Relaxed crystal structures

LaMnO3 (Pnma), relaxed in r2SCAN:
{"group": "Pnma", "cell": {"a": 5.539, "b": 7.825, "c": 5.545}, "sites": [["La", "4c", 0.0267, 0.25, 0.4942], ["Mn", "4a", 0, 0, 0], ["O", "4c", 0.4889, 0.25, 0.5701], ["O", "8d", 0.2785, 0.0375, 0.2229]]}

BiMnO3 (Pnma), relaxed in r2SCAN:
{"group": "Pnma", "cell": {"a": 5.877, "b": 7.582, "c": 5.422}, "sites": [["Bi", "4c", 0.0674, 0.25, 0.4908], ["Mn", "4a", 0, 0, 0], ["O", "4c", 0.4723, 0.25, 0.5944], ["O", "8d", 0.32, 0.0428, 0.2099]]}

CdMnO3 (Pnma), relaxed in r2SCAN:
{"group": "Pnma", "cell": {"a": 5.264, "b": 7.43, "c": 5.21}, "sites": [["Cd", "4c", 0.0388, 0.25, 0.4911], ["Mn", "4a", 0, 0, 0], ["O", "4c", 0.4765, 0.25, 0.5877], ["O", "8d", 0.2919, 0.0452, 0.2059]]}

TlMnO3 (Pnma), relaxed in r2SCAN:
{"group": "Pnma", "cell": {"a": 5.447, "b": 7.772, "c": 5.323}, "sites": [["Tl", "4c", 0.0451, 0.25, 0.4862], ["Mn", "4a", 0, 0, 0], ["O", "4c", 0.4577, 0.25, 0.6036], ["O", "8d", 0.2961, 0.0557, 0.2013]]}

ScTiO3 (Pnma), relaxed in r2SCAN:
{"group": "Pnma", "cell": {"a": 5.481, "b": 7.475, "c": 5.099}, "sites": [["Sc", "4c", 0.0756, 0.25, 0.4727], ["Ti", "4a", 0, 0, 0], ["O", "4c", 0.4351, 0.25, 0.6494], ["O", "8d", 0.3141, 0.0706, 0.1827]]}

LuTiO3 (R3c), relaxed in r2SCAN:
{"group": "R3c", "cell": {"a": 5.409, "c": 14.04}, "sites": [["Lu", "6a", 0, 0, 0.293], ["Ti", "6a", 0, 0, 0.0077], ["O", "18b", 0.0584, 0.3524, 0.0762]]}

LuTiO3 (P63/mmc), relaxed in r2SCAN:
{"group": "P6_3/mmc", "cell": {"a": 3.423, "c": 12.12}, "sites": [["Lu", "2a", 0, 0, 0], ["Ti", "2c", "1/3", "2/3", 0.25], ["O", "2b", 0, 0, 0.25], ["O", "4f", "1/3", "2/3", 0.0848]]}
